Relaxed crystal structures

BaYMn2O5 (P4/mmm), relaxed in PBE:
{"group": "P4/mmm", "cell": {"a": 3.945, "c": 7.511}, "sites": [["Ba", "1a", 0, 0, 0], ["Y", "1b", 0, 0, 0.5], ["Mn", "2h", 0.5, 0.5, 0.2697], ["O", "1c", 0.5, 0.5, 0], ["O", "4i", 0, 0.5, 0.3111]]}

Ba2MnNbO6 (I4/mmm), relaxed in PBE:
{"group": "I4/mmm", "cell": {"a": 5.603, "c": 8.759}, "sites": [["Ba", "4d", 0, 0.5, 0.25], ["Mn", "2a", 0, 0, 0], ["Nb", "2b", 0, 0, 0.5], ["O", "4e", 0, 0, 0.2744], ["O", "8h", 0.2443, 0.2443, 0]]}

BaCuFeF7 (Imma), relaxed in PBE:
{"group": "Imma", "cell": {"a": 7.672, "b": 10.482, "c": 8.171}, "sites": [["Ba", "4a", 0, 0, 0], ["Fe", "4b", 0, 0, 0.5], ["Cu", "4c", 0.25, 0.25, 0.25], ["F", "4e", 0, 0.25, 0.1519], ["F", "8h", 0, 0.4157, 0.7041], ["F", "16j", 0.1897, 0.3885, 0.4162]]}

BaNiFeF7 (Imma), relaxed in PBE:
{"group": "Imma", "cell": {"a": 7.629, "b": 10.435, "c": 8.167}, "sites": [["Ba", "4a", 0, 0, 0], ["Fe", "4b", 0, 0, 0.5], ["Ni", "4c", 0.25, 0.25, 0.25], ["F", "4e", 0, 0.25, 0.1531], ["F", "8h", 0, 0.4153, 0.7046], ["F", "16j", 0.192, 0.3865, 0.4149]]}

BaMnCrF7 (Imma), relaxed in PBE:
{"group": "Imma", "cell": {"a": 7.666, "b": 10.801, "c": 8.208}, "sites": [["Ba", "4a", 0, 0, 0], ["Cr", "4b", 0, 0, 0.5], ["Mn", "4c", 0.25, 0.25, 0.25], ["F", "4e", 0, 0.25, 0.1412], ["F", "8h", 0, 0.4234, 0.7075], ["F", "16j", 0.1862, 0.3907, 0.4209]]}

BaCr2F7 (Imma), relaxed in PBE:
{"group": "Imma", "cell": {"a": 7.747, "b": 10.589, "c": 8.154}, "sites": [["Ba", "4a", 0, 0, 0], ["Cr", "4b", 0, 0, 0.5], ["Cr", "4c", 0.25, 0.25, 0.25], ["F", "4e", 0, 0.25, 0.1565], ["F", "8h", 0, 0.0804, 0.7084], ["F", "16j", 0.1927, 0.1148, 0.4139]]}

BaNiCrF7 (Imma), relaxed in PBE:
{"group": "Imma", "cell": {"a": 7.72, "b": 10.384, "c": 7.657}, "sites": [["Ba", "4d", 0.25, 0.25, 0.75], ["Ni", "4b", 0, 0, 0.5], ["Cr", "4c", 0.25, 0.25, 0.25], ["F", "4e", 0, 0.25, 0.1763], ["F", "8h", 0, 0.4108, 0.7258], ["F", "16j", 0.1991, 0.3756, 0.4268]]}
